Relaxed structures from a DFT study of N on O's site in amorphous In-Ga oxide (In:Ga = 2:1)

They can include metastable forms and reference structures, such as a clean host or a free molecule. Learned potentials proposed many of the starting structures, and made any amorphous part.

A periodic cell (Ga24In48NO107, charge +1), relaxed in r2SCAN:
180
Lattice="13.1454 0 0 0 13.1454 0 0 0 13.1454" pbc="T T T"
In 7.55 0.934 0.102
Ga 4.707 2.705 0.055
Ga 10.73 2.638 0.15
O 11.816 5.963 0.322
O 4.642 6.577 0.541
O 9.681 8.224 0.5
O 3.341 11.712 0.476
O 11.225 10.772 0.619
In 12.038 12.726 0.604
O 8.963 12.721 0.737
O 5.888 12.794 0.716
O 2.283 8.709 0.827
O 7.203 9.835 0.916
O 0.619 0.903 1.001
O 3.715 1.217 0.951
O 9.02 2.256 0.984
O 6.285 2.418 1.042
O 7.072 5.448 0.98
O 1.441 5.724 0.992
In 9.159 10.659 0.986
O 3.741 3.893 1.189
In 7.809 7.537 1.173
In 13.003 4.467 1.43
In 5.374 10.953 1.516
Ga 12.527 9.802 1.68
O 0.971 10.961 1.768
O 11.45 3.018 1.932
In 10.814 6.863 1.878
In 2.266 12.956 1.865
In 7.864 3.788 2.05
O 12.753 7.955 2.06
O 4.418 9.361 2.393
In 5.302 0.991 2.451
In 5.295 5.824 2.465
O 11.433 0.041 2.59
In 9.236 0.659 2.577
O 9.281 5.452 2.607
Ga 2.901 3.62 2.783
In 2.385 9.604 2.782
In 12.884 1.644 2.88
O 1.103 3.331 2.929
O 6.79 7.335 2.911
O 9.276 11.322 2.983
O 4.009 12.456 3.107
O 12.147 5.527 3.161
O 9.887 8.077 3.291
O 7.102 0.701 3.415
O 6.296 4.256 3.386
O 11.873 10.201 3.423
O 8.953 2.708 3.623
Ga 0.237 6.899 3.64
O 3.95 2.284 3.727
In 10.556 4.064 3.731
O 3.618 5.078 3.666
O 6.214 11.03 3.663
O 1.374 0.441 3.756
O 1.863 7.897 3.814
Ga 10.917 11.764 3.94
In 5.731 8.857 4.036
In 8.566 6.844 4.434
O 1.593 10.643 4.537
O 12.007 2.594 4.592
O 4.748 7.09 4.623
Ga 10.91 8.947 4.589
In 8.096 10.906 4.627
Ga 4.649 11.556 4.611
O 9.642 0.159 4.653
O 1.22 5.696 4.792
Ga 2.902 6.564 4.881
Ga 0.803 12.225 4.941
In 5.128 3.716 4.985
O 7.626 8.776 4.995
In 7.953 1.551 5.125
O 12.448 7.819 5.059
In 3.015 1.234 5.328
In 0.364 3.916 5.311
O 4.311 9.893 5.275
O 12.165 12.434 5.308
O 9.891 5.242 5.389
O 10.169 10.55 5.38
In 1.032 9.01 5.735
In 11.118 1.091 5.922
O 7.307 5.913 5.905
O 9.945 7.952 6.001
O 4.221 12.693 5.997
O 6.83 3.112 6.107
Ga 5.616 6.5 6.173
O 1.844 2.809 6.255
O 4.315 5.166 6.38
O 2.522 7.694 6.417
O 1.627 13.048 6.426
In 11.341 6.511 6.528
O 4.435 2.307 6.578
O 9.52 2.392 6.573
O 7.424 10.83 6.583
In 8.447 4.322 6.729
O 12.37 4.762 6.828
O 7.292 0.594 6.931
O 12.653 9.862 7.015
In 8.416 9.017 7.065
In 3.938 9.098 7.199
In 11.025 11.164 7.242
O 5.696 7.907 7.301
O 12.346 1.931 7.376
Ga 3.069 12.02 7.41
O 2.116 10.379 7.451
In 3.18 3.906 7.613
O 10.293 13.079 7.628
Ga 6.036 2.065 7.679
In 6.381 12.034 7.816
Ga 8.913 1.22 7.997
In 0.979 1.298 8.001
In 11.363 3.549 8.246
O 4.555 11.082 8.191
O 9.632 10.208 8.432
O 9.587 4.673 8.454
Ga 0.635 9.949 8.508
O 7.614 2.49 8.631
O 11.14 6.884 8.59
O 8.251 7.757 8.65
O 2.537 0.001 8.831
O 5.433 0.666 8.943
O 4.742 3.249 8.975
O 2.179 5.316 8.958
O 2.08 2.701 9.062
Ga 9.333 6.382 9.238
O 3.813 8.58 9.231
In 6.201 7.555 9.311
O 0.712 8.277 9.251
O 10.08 2.016 9.392
O 12.933 11.196 9.52
O 7.661 12.199 9.539
O 7.428 5.687 9.557
In 2.512 7.16 9.813
O 12.511 3.979 9.913
Ga 12.259 7.544 9.877
In 3.678 1.532 9.981
Ga 1.179 4.153 9.986
O 6.302 9.542 9.977
Ga 9.042 11.006 9.968
O 0.079 1.018 10.197
Ga 5.273 4.45 10.187
O 4.827 6.253 10.284
In 4.338 10.354 10.287
In 11.185 0.633 10.415
Ga 6.44 0.196 10.482
In 8.528 3.128 10.457
In 1.3 12.396 10.46
N 7.108 4.711 10.611
O 11.165 8.723 10.827
O 10.477 11.899 10.754
O 2.365 10.644 10.877
O 9.863 6.417 11.026
O 13.095 6.417 11.093
O 7.729 1.268 11.255
O 5.235 12.095 11.254
In 11.937 10.505 11.448
O 8.822 9.911 11.527
O 2.502 0.633 11.6
O 1.926 3.683 11.615
In 11.528 5.02 11.567
O 4.985 1.51 11.708
Ga 9.604 8.118 11.74
O 9.982 3.639 11.907
O 2.573 7.085 11.914
O 4.736 4.196 11.998
In 6.776 9.564 11.97
In 0.79 1.913 12.166
O 7.428 7.573 12.197
O 0.17 11.938 12.241
In 6.269 5.81 12.279
O 4.715 9.456 12.408
O 11.31 1.044 12.495
Ga 4.229 13.082 12.613
O 12.572 3.399 12.772
In 2.943 5.144 12.806
O 13.104 9.271 12.831
In 1.752 10.473 12.873
In 0.503 7.283 13.069
Ga 3.755 8.077 13.106

A periodic cell (Ga24In48NO107, charge +1), relaxed in HSE06:
180
Lattice="13.1454 0 0 0 13.1454 0 0 0 13.1454" pbc="T T T"
In 7.487 0.95 0.138
Ga 4.662 2.703 0.067
Ga 10.684 2.645 0.176
O 11.796 5.956 0.314
O 9.696 8.166 0.47
O 4.641 6.556 0.552
O 11.188 10.788 0.623
O 3.322 11.725 0.566
In 12.05 12.73 0.617
O 2.306 8.721 0.795
O 5.843 12.763 0.773
O 8.872 12.752 0.806
O 1.401 5.743 0.928
O 7.27 9.833 0.86
O 0.608 0.92 0.982
O 3.701 1.188 0.994
O 8.964 2.287 1.02
O 6.23 2.42 1.067
O 3.611 3.84 1.115
O 7.08 5.428 1.053
In 9.149 10.723 1.053
In 7.84 7.508 1.167
In 5.353 10.811 1.278
In 12.989 4.478 1.412
Ga 12.495 9.805 1.671
O 0.941 10.951 1.768
O 11.424 3.042 1.94
In 10.812 6.858 1.879
In 2.251 12.997 1.9
In 7.841 3.789 2.122
O 12.725 7.963 2.06
In 5.293 0.963 2.47
In 5.3 5.908 2.512
O 4.378 9.478 2.473
O 11.41 0.057 2.581
In 9.226 0.705 2.593
O 9.274 5.48 2.633
Ga 2.88 3.678 2.774
In 2.339 9.601 2.757
In 12.853 1.672 2.863
O 1.081 3.356 2.907
O 6.78 7.417 2.878
O 9.261 11.341 3.03
O 12.139 5.538 3.141
O 9.885 8.093 3.275
O 7.102 0.79 3.432
O 6.272 4.317 3.414
O 11.848 10.222 3.413
O 3.88 12.758 3.455
O 3.564 5.193 3.554
Ga 0.215 6.905 3.64
O 1.263 0.438 3.695
O 3.959 2.394 3.727
O 8.957 2.754 3.67
In 10.569 4.089 3.736
O 6.207 11.074 3.669
O 1.836 7.899 3.779
In 5.72 8.907 4.049
Ga 10.909 11.789 3.95
In 8.573 6.876 4.429
O 1.569 10.629 4.513
O 9.668 0.211 4.646
O 12.02 2.612 4.6
O 4.752 7.117 4.598
Ga 10.908 8.96 4.572
In 8.076 10.891 4.64
Ga 4.695 11.576 4.656
O 1.204 5.699 4.79
Ga 2.885 6.592 4.818
Ga 0.807 12.227 4.899
In 5.179 3.69 5.003
O 7.616 8.783 5.005
O 12.446 7.831 5.06
In 3.175 1.14 5.238
In 7.981 1.556 5.155
In 0.397 3.908 5.313
O 4.346 9.921 5.33
O 12.178 12.438 5.323
O 9.908 5.272 5.376
O 10.17 10.556 5.379
In 1.025 9.024 5.73
In 11.14 1.104 5.929
O 7.305 5.92 5.865
O 9.959 7.953 5.98
O 6.874 3.119 6.144
Ga 5.607 6.494 6.136
O 4.401 12.659 6.143
O 1.891 2.768 6.216
O 4.33 5.128 6.327
O 1.761 13.039 6.315
O 2.521 7.714 6.364
In 11.354 6.505 6.517
O 4.481 2.278 6.558
O 9.557 2.411 6.606
O 7.458 10.831 6.604
In 8.483 4.352 6.679
O 12.347 4.726 6.799
O 7.314 0.599 6.942
O 12.676 9.886 7.025
In 8.465 9.025 7.059
In 3.922 9.087 7.215
In 11.039 11.175 7.215
O 5.633 7.856 7.307
O 12.374 1.875 7.421
O 2.126 10.394 7.437
Ga 3.12 12.002 7.434
In 3.213 3.884 7.593
O 10.28 13.071 7.581
Ga 6.056 2.046 7.703
In 1.095 1.332 7.81
In 6.348 12.045 7.763
Ga 8.94 1.221 8.004
In 11.356 3.518 8.234
O 4.573 11.062 8.259
O 9.589 4.679 8.413
O 9.679 10.194 8.411
Ga 0.67 9.926 8.511
O 11.159 6.886 8.566
O 8.246 7.698 8.575
O 7.621 2.428 8.684
O 2.497 0.002 8.8
O 2.132 5.274 8.884
O 5.437 0.642 8.967
O 2.093 2.667 9.036
O 4.748 3.21 8.969
Ga 9.357 6.373 9.222
O 0.749 8.237 9.211
O 3.712 8.642 9.239
In 6.222 7.484 9.269
O 10.086 1.997 9.42
O 7.626 12.111 9.535
O 7.459 5.695 9.646
O 13.001 11.162 9.556
In 2.576 7.085 9.757
Ga 12.306 7.518 9.843
O 12.493 3.997 9.887
Ga 1.165 4.106 9.935
Ga 9.069 10.989 9.935
In 3.685 1.505 9.982
O 4.735 6.19 10.014
O 6.228 9.42 10.022
Ga 5.261 4.443 10.165
In 4.343 10.355 10.306
O 0.059 1.035 10.357
Ga 6.456 0.127 10.478
In 11.181 0.664 10.511
In 8.499 3.084 10.488
In 1.291 12.429 10.468
N 7.092 4.701 10.621
O 10.493 11.895 10.723
O 11.258 8.723 10.81
O 9.909 6.428 10.999
O 2.417 10.725 10.96
O 13.088 6.41 11.104
O 7.695 1.226 11.291
O 5.223 12.097 11.294
O 8.846 9.811 11.423
In 11.963 10.522 11.425
O 2.526 0.624 11.605
O 1.904 3.692 11.579
In 11.535 4.996 11.567
O 4.947 1.53 11.743
Ga 9.735 8.118 11.729
O 9.965 3.632 11.904
O 2.634 7.08 11.868
In 6.844 9.449 11.941
O 4.725 4.224 11.984
In 0.819 1.935 12.187
O 7.345 7.475 12.256
O 0.158 11.934 12.259
In 6.302 5.688 12.362
O 11.166 1.009 12.579
O 4.801 9.491 12.576
Ga 4.197 13.094 12.635
O 12.544 3.376 12.78
In 2.913 5.151 12.777
O 13.09 9.28 12.854
In 1.733 10.494 12.9
In 0.468 7.293 13.044
Ga 3.766 8.052 13.088

A periodic cell (Ga24In48NO107, net moment 1 μB), relaxed in r2SCAN:
180
Lattice="13.1454 0 0 0 13.1454 0 0 0 13.1454" pbc="T T T"
Ga 4.78 2.743 0.029
In 7.579 0.881 0.122
Ga 10.782 2.61 0.187
O 11.843 5.966 0.342
O 4.668 6.587 0.476
O 9.637 8.194 0.534
O 3.351 11.73 0.492
O 11.253 10.739 0.638
In 12.073 12.705 0.629
O 2.308 8.682 0.821
O 8.991 12.672 0.758
O 5.904 12.8 0.756
O 3.761 1.266 0.945
O 7.079 5.402 0.906
O 7.184 9.825 0.94
O 0.646 0.905 1.025
O 9.069 2.206 0.996
O 6.35 2.404 1.003
O 1.487 5.69 0.951
In 9.173 10.61 1.009
In 7.723 7.49 1.128
O 3.831 3.951 1.251
In 13.029 4.476 1.461
In 5.426 11.003 1.635
Ga 12.549 9.793 1.723
O 0.987 10.929 1.777
In 10.826 6.864 1.89
In 2.319 12.996 1.877
O 11.481 3.029 1.97
In 7.913 3.766 2.014
O 12.787 7.947 2.075
In 5.297 5.67 2.319
O 4.423 9.389 2.413
In 5.332 1.099 2.476
O 11.453 0.037 2.597
In 9.25 0.632 2.596
O 9.297 5.444 2.601
Ga 2.929 3.682 2.818
In 2.394 9.578 2.807
In 12.902 1.65 2.909
O 6.677 7.274 2.86
O 1.132 3.356 2.955
O 9.293 11.306 3.005
O 4.064 12.513 3.121
O 12.169 5.538 3.204
O 6.248 4.073 3.266
O 9.917 8.059 3.326
O 7.127 0.714 3.422
O 11.874 10.183 3.452
O 8.99 2.708 3.619
O 3.678 5.157 3.672
Ga 0.271 6.902 3.699
O 6.23 11.027 3.709
O 1.405 0.455 3.759
O 3.947 2.33 3.756
In 10.558 4.076 3.8
O 1.866 7.918 3.909
Ga 10.94 11.764 3.963
In 5.685 8.786 4.074
In 8.53 6.829 4.36
O 1.571 10.653 4.545
O 12.023 2.594 4.625
Ga 10.892 8.945 4.638
In 8.111 10.867 4.647
Ga 4.677 11.597 4.63
O 9.652 0.168 4.673
O 1.255 5.695 4.852
O 7.63 8.764 4.937
In 5.166 3.817 4.999
O 4.726 7.193 4.961
Ga 0.82 12.247 4.952
In 7.985 1.596 5.133
Ga 2.967 6.518 5.075
O 12.43 7.818 5.098
O 4.256 9.941 5.242
In 3.041 1.263 5.345
In 0.377 3.917 5.343
O 12.185 12.472 5.283
O 9.833 5.26 5.437
O 10.183 10.562 5.393
O 7.162 5.798 5.513
In 1.025 9.036 5.764
In 11.117 1.079 5.962
O 4.256 12.724 6.026
O 6.824 3.084 6.105
O 9.896 7.97 6.078
O 1.82 2.785 6.305
O 4.109 5.221 6.333
Ga 5.7 6.421 6.445
O 1.655 13.059 6.432
In 11.312 6.498 6.491
O 4.435 2.345 6.575
O 9.544 2.43 6.643
O 2.457 7.728 6.558
O 7.419 10.797 6.597
In 8.229 4.478 6.837
O 12.316 4.741 6.826
O 7.3 0.589 6.918
O 12.633 9.902 7.048
In 8.241 8.907 7.109
In 3.978 9.109 7.14
O 5.912 8.12 7.249
In 10.919 11.09 7.307
O 12.334 1.892 7.438
Ga 3.086 12.052 7.434
O 2.13 10.41 7.484
O 10.266 13.037 7.647
Ga 6.022 2.056 7.686
In 3.2 3.903 7.651
In 6.396 12.039 7.818
Ga 8.894 1.206 8
In 1.01 1.326 8.004
O 6.457 5.418 7.953
In 11.274 3.524 8.214
O 4.566 11.077 8.185
O 9.511 4.738 8.514
Ga 0.634 10.023 8.516
O 9.521 10.105 8.475
O 11.257 6.943 8.571
O 7.605 2.447 8.678
O 2.565 0.044 8.849
O 8.212 7.572 8.771
O 5.426 0.655 8.954
O 4.803 3.268 8.983
O 2.165 5.35 8.974
O 2.094 2.735 9.086
Ga 9.569 6.457 9.221
O 3.915 8.525 9.196
In 6.137 7.709 9.292
O 0.714 8.37 9.315
O 10.107 1.98 9.405
Ga 5.829 4.682 9.52
O 7.678 12.228 9.522
O 12.941 11.24 9.562
In 2.459 7.218 9.759
O 12.473 4.009 9.872
Ga 12.294 7.592 9.942
In 3.732 1.659 10.046
Ga 1.149 4.179 9.98
O 6.375 9.659 9.968
Ga 8.995 10.989 9.998
O 0.107 1.032 10.228
O 5.121 6.258 10.322
In 4.355 10.379 10.268
In 11.229 0.587 10.413
Ga 6.436 0.2 10.496
In 8.604 2.997 10.532
In 1.349 12.426 10.48
O 10.479 11.864 10.731
N 7.204 4.49 10.8
O 11.123 8.716 10.856
O 2.385 10.648 10.87
O 9.87 6.397 11.037
O 13.108 6.415 11.105
O 7.817 1.153 11.28
O 5.285 12.055 11.295
In 11.947 10.496 11.47
O 2.549 0.668 11.618
O 1.878 3.68 11.606
In 11.558 4.996 11.593
O 8.811 9.927 11.587
O 5.079 1.455 11.714
O 2.598 7.061 11.849
Ga 9.535 8.097 11.768
O 10.034 3.615 11.957
O 4.723 4.158 11.979
In 6.754 9.582 11.997
O 7.435 7.564 12.147
In 0.805 1.908 12.185
In 6.191 5.739 12.187
O 4.69 9.407 12.297
O 0.198 11.934 12.257
O 11.35 1.017 12.504
Ga 4.281 13.08 12.639
In 2.987 5.099 12.746
O 12.593 3.392 12.808
O 13.143 9.252 12.793
In 1.779 10.47 12.884
Ga 3.751 8.052 13.046
In 0.545 7.275 13.087

A periodic cell (Ga24In48NO107, net moment 1 μB), relaxed in HSE06:
180
Lattice="13.1454 0 0 0 13.1454 0 0 0 13.1454" pbc="T T T"
Ga 4.766 2.746 0.04
In 7.553 0.897 0.145
Ga 10.77 2.611 0.193
O 11.836 5.951 0.338
O 4.651 6.576 0.477
O 9.638 8.153 0.531
O 3.325 11.749 0.502
O 11.23 10.752 0.64
In 12.09 12.705 0.639
O 2.319 8.687 0.804
O 8.941 12.698 0.814
O 5.887 12.797 0.766
O 7.06 5.381 0.914
O 1.462 5.695 0.916
O 7.203 9.854 0.925
O 0.649 0.905 1.021
O 3.757 1.264 0.962
O 9.046 2.235 1.001
O 6.328 2.401 1.024
In 9.161 10.651 1.041
In 7.75 7.434 1.131
O 3.803 3.942 1.244
In 13.027 4.474 1.45
In 5.454 11.001 1.647
Ga 12.535 9.789 1.711
O 0.976 10.907 1.78
In 10.831 6.855 1.888
In 2.327 13.014 1.883
O 11.479 3.033 1.969
In 7.891 3.771 2.038
O 12.769 7.945 2.074
In 5.284 5.691 2.326
In 5.324 1.09 2.484
O 4.409 9.444 2.456
O 11.451 0.051 2.585
In 9.255 0.679 2.601
O 9.285 5.458 2.593
Ga 2.925 3.684 2.818
O 6.663 7.297 2.833
In 2.375 9.569 2.789
In 12.905 1.66 2.904
O 1.13 3.354 2.918
O 9.288 11.297 3.03
O 4.065 12.535 3.141
O 12.164 5.54 3.187
O 6.233 4.108 3.28
O 9.925 8.047 3.326
O 7.128 0.762 3.422
O 11.86 10.19 3.439
O 8.99 2.735 3.626
O 1.401 0.456 3.747
O 3.662 5.169 3.65
Ga 0.258 6.902 3.699
O 6.237 11.039 3.718
O 3.942 2.338 3.771
In 10.562 4.087 3.786
O 1.851 7.918 3.894
Ga 10.936 11.777 3.955
In 5.675 8.782 4.084
In 8.54 6.838 4.358
O 1.572 10.653 4.546
O 12.041 2.613 4.621
Ga 10.896 8.952 4.622
Ga 4.671 11.591 4.63
O 9.671 0.204 4.652
In 8.107 10.836 4.65
O 1.246 5.69 4.842
O 4.727 7.175 4.939
O 7.619 8.756 4.939
Ga 0.829 12.254 4.947
In 5.171 3.8 5.002
In 7.997 1.596 5.137
Ga 2.961 6.522 5.051
O 12.43 7.825 5.102
O 4.297 9.944 5.278
O 12.192 12.49 5.257
In 3.053 1.266 5.356
In 0.378 3.924 5.373
O 9.845 5.269 5.417
O 10.187 10.565 5.388
O 7.185 5.821 5.514
In 1.021 9.043 5.753
In 11.135 1.089 5.953
O 4.241 12.718 6.024
O 6.842 3.082 6.102
O 9.899 7.975 6.065
O 1.835 2.797 6.309
O 4.12 5.201 6.316
Ga 5.7 6.41 6.432
O 1.659 13.076 6.425
In 11.304 6.5 6.484
O 2.456 7.746 6.526
O 4.454 2.343 6.576
O 9.556 2.424 6.636
O 7.439 10.784 6.606
In 8.237 4.49 6.811
O 12.303 4.748 6.826
O 7.303 0.581 6.919
O 12.647 9.941 7.043
In 8.265 8.903 7.105
In 3.965 9.11 7.155
O 5.872 8.094 7.252
In 10.91 11.092 7.289
O 12.348 1.901 7.437
Ga 3.095 12.055 7.443
O 2.14 10.418 7.493
O 10.269 13.034 7.604
Ga 6.041 2.044 7.689
In 3.226 3.899 7.655
In 6.413 12.025 7.822
O 6.469 5.386 7.928
Ga 8.916 1.206 7.985
In 1.021 1.332 7.998
In 11.281 3.524 8.219
O 4.578 11.085 8.201
O 9.528 4.752 8.467
Ga 0.64 10.027 8.513
O 9.534 10.108 8.466
O 11.248 6.965 8.553
O 7.622 2.415 8.688
O 8.202 7.562 8.739
O 2.547 0.045 8.849
O 5.434 0.655 8.962
O 4.813 3.264 8.986
O 2.179 5.347 8.972
O 2.109 2.729 9.081
Ga 9.568 6.459 9.201
O 3.893 8.524 9.204
In 6.133 7.713 9.277
O 0.707 8.363 9.293
O 10.118 1.96 9.413
Ga 5.861 4.673 9.504
O 7.665 12.19 9.537
O 12.976 11.226 9.592
In 2.439 7.219 9.751
O 12.483 4.03 9.86
Ga 12.286 7.595 9.928
In 3.747 1.649 10.045
Ga 1.162 4.17 9.968
O 6.354 9.631 9.998
Ga 9.006 10.972 9.999
O 0.096 1.029 10.271
O 5.179 6.247 10.311
In 4.358 10.373 10.288
Ga 6.433 0.173 10.499
In 11.226 0.595 10.467
In 8.601 2.951 10.545
In 1.355 12.432 10.497
O 10.49 11.858 10.718
N 7.211 4.449 10.812
O 11.145 8.727 10.861
O 2.401 10.668 10.901
O 9.885 6.408 11.011
O 13.085 6.431 11.108
O 7.793 1.131 11.305
O 5.254 12.07 11.292
In 11.959 10.503 11.469
O 2.546 0.683 11.611
O 1.864 3.694 11.605
In 11.565 4.986 11.591
O 8.806 9.884 11.558
O 5.059 1.464 11.73
O 2.601 7.051 11.829
Ga 9.57 8.094 11.774
O 10.05 3.597 11.932
O 4.71 4.163 11.994
In 6.766 9.521 12.01
In 0.828 1.919 12.191
In 6.188 5.709 12.189
O 7.423 7.524 12.18
O 4.705 9.396 12.309
O 0.193 11.928 12.268
O 11.29 0.992 12.543
Ga 4.273 13.082 12.649
In 2.98 5.1 12.748
O 12.588 3.37 12.809
O 13.134 9.255 12.814
In 1.774 10.474 12.898
Ga 3.747 8.039 13.022
In 0.526 7.276 13.077

A periodic cell (Ga24In48NO107, charge -1), relaxed in r2SCAN:
180
Lattice="13.1454 0 0 0 13.1454 0 0 0 13.1454" pbc="T T T"
Ga 4.812 2.743 0.019
In 7.607 0.848 0.145
Ga 10.806 2.622 0.184
O 11.863 5.973 0.348
O 4.717 6.579 0.4
O 9.615 8.22 0.537
O 3.359 11.742 0.496
In 12.074 12.706 0.63
O 11.268 10.739 0.655
O 7.12 5.376 0.837
O 2.342 8.672 0.821
O 9.022 12.647 0.777
O 5.913 12.808 0.754
O 3.779 1.28 0.946
O 1.525 5.682 0.907
O 7.17 9.841 0.94
O 0.659 0.905 1.03
O 9.097 2.19 0.996
O 6.382 2.394 0.976
In 9.187 10.576 1.033
In 7.687 7.492 1.078
O 3.856 3.959 1.235
In 13.057 4.493 1.456
Ga 12.562 9.788 1.733
In 5.447 11.033 1.671
O 1.008 10.923 1.794
In 10.821 6.875 1.877
In 2.336 13.003 1.884
O 11.502 3.034 1.966
In 7.946 3.757 1.998
O 12.786 7.942 2.095
In 5.308 5.624 2.226
O 4.423 9.419 2.419
In 5.347 1.145 2.481
O 11.467 0.032 2.601
In 9.282 0.632 2.602
O 9.303 5.439 2.576
Ga 2.945 3.708 2.81
O 6.64 7.255 2.807
In 2.393 9.567 2.821
In 12.916 1.655 2.908
O 1.153 3.36 2.934
O 9.29 11.269 3.031
O 4.098 12.528 3.113
O 6.231 4.01 3.189
O 12.17 5.532 3.198
O 9.921 8.054 3.336
O 7.148 0.714 3.392
O 11.882 10.172 3.467
O 9.008 2.705 3.624
O 3.71 5.187 3.643
Ga 0.237 6.906 3.733
O 6.252 11.035 3.742
O 1.421 0.456 3.765
O 3.95 2.352 3.761
In 10.573 4.083 3.793
O 1.843 7.923 3.931
Ga 10.941 11.749 3.978
In 5.669 8.775 4.052
In 8.509 6.824 4.332
O 12.035 2.583 4.625
O 1.565 10.651 4.564
Ga 4.687 11.612 4.637
O 9.675 0.153 4.672
Ga 10.895 8.919 4.663
In 8.124 10.775 4.683
O 1.263 5.682 4.831
O 7.586 8.712 4.934
In 5.206 3.859 4.979
O 4.681 7.249 5.005
Ga 0.825 12.251 4.961
In 7.995 1.545 5.128
Ga 2.951 6.519 5.084
O 12.402 7.8 5.142
O 4.255 9.959 5.238
O 12.19 12.481 5.284
In 3.038 1.289 5.351
In 0.368 3.926 5.359
O 9.798 5.28 5.395
O 7.073 5.735 5.367
O 10.2 10.547 5.411
In 0.989 9.033 5.778
In 11.123 1.081 5.979
O 4.238 12.742 6.017
O 6.823 3.032 6.067
O 9.836 7.969 6.092
O 1.812 2.794 6.32
O 4.083 5.226 6.303
Ga 5.704 6.432 6.411
O 1.647 13.075 6.439
O 4.431 2.36 6.586
O 9.511 2.387 6.621
In 11.2 6.486 6.646
O 2.422 7.73 6.58
In 8.232 4.457 6.723
O 7.464 10.722 6.654
O 12.264 4.716 6.789
O 7.285 0.548 6.918
In 3.965 9.102 7.119
O 12.625 9.926 7.062
In 8.254 8.83 7.235
O 5.907 8.107 7.268
In 10.899 11.083 7.333
Ga 3.082 12.063 7.432
O 12.31 1.892 7.482
O 2.126 10.421 7.496
Ga 6.012 2.028 7.676
In 3.233 3.919 7.664
O 10.259 13.033 7.67
O 6.474 5.355 7.799
In 6.428 11.992 7.845
Ga 8.886 1.205 8.019
In 1.01 1.346 8.007
O 4.565 11.08 8.167
In 11.272 3.563 8.251
O 9.521 4.764 8.36
Ga 0.626 10.037 8.53
O 9.529 10.095 8.53
O 11.24 6.85 8.63
O 7.569 2.391 8.709
O 2.562 0.052 8.852
O 8.116 7.532 8.935
O 5.407 0.637 8.957
O 4.853 3.286 8.993
O 2.153 5.359 8.959
O 2.117 2.745 9.084
O 3.883 8.54 9.197
In 6.038 7.767 9.338
O 10.076 2.011 9.425
Ga 5.954 4.696 9.433
O 0.677 8.409 9.364
O 7.699 12.257 9.542
Ga 8.871 5.992 9.625
O 12.941 11.271 9.566
In 2.394 7.239 9.737
O 12.495 3.978 9.903
Ga 12.218 7.566 9.912
In 3.741 1.678 10.043
Ga 1.164 4.187 9.987
O 6.351 9.725 9.957
Ga 9.019 11.022 10.032
O 0.117 1.052 10.242
O 5.111 6.198 10.259
In 4.332 10.413 10.259
In 11.23 0.628 10.409
Ga 6.427 0.221 10.497
N 7.521 4.832 10.49
In 1.349 12.445 10.489
In 8.53 3.011 10.574
O 10.502 11.896 10.753
O 11.137 8.745 10.893
O 2.377 10.666 10.879
O 9.914 6.413 11.108
O 13.119 6.432 11.1
O 7.801 1.17 11.307
O 5.295 12.06 11.305
In 11.976 10.506 11.476
O 2.559 0.678 11.623
O 1.929 3.681 11.598
In 11.561 5.022 11.584
O 8.806 9.965 11.608
O 5.082 1.455 11.703
Ga 9.547 8.129 11.743
O 2.612 7.071 11.822
O 10.041 3.612 11.957
O 4.808 4.152 11.974
In 6.746 9.63 11.99
In 6.326 5.666 12.063
O 7.425 7.603 12.112
In 0.824 1.924 12.192
O 4.683 9.414 12.264
O 0.217 11.936 12.274
O 11.37 1.027 12.508
Ga 4.29 13.086 12.643
In 3.057 5.117 12.701
O 12.616 3.407 12.805
O 0.016 9.256 12.83
In 1.798 10.466 12.9
Ga 3.774 8.044 13.018
In 0.566 7.269 13.063
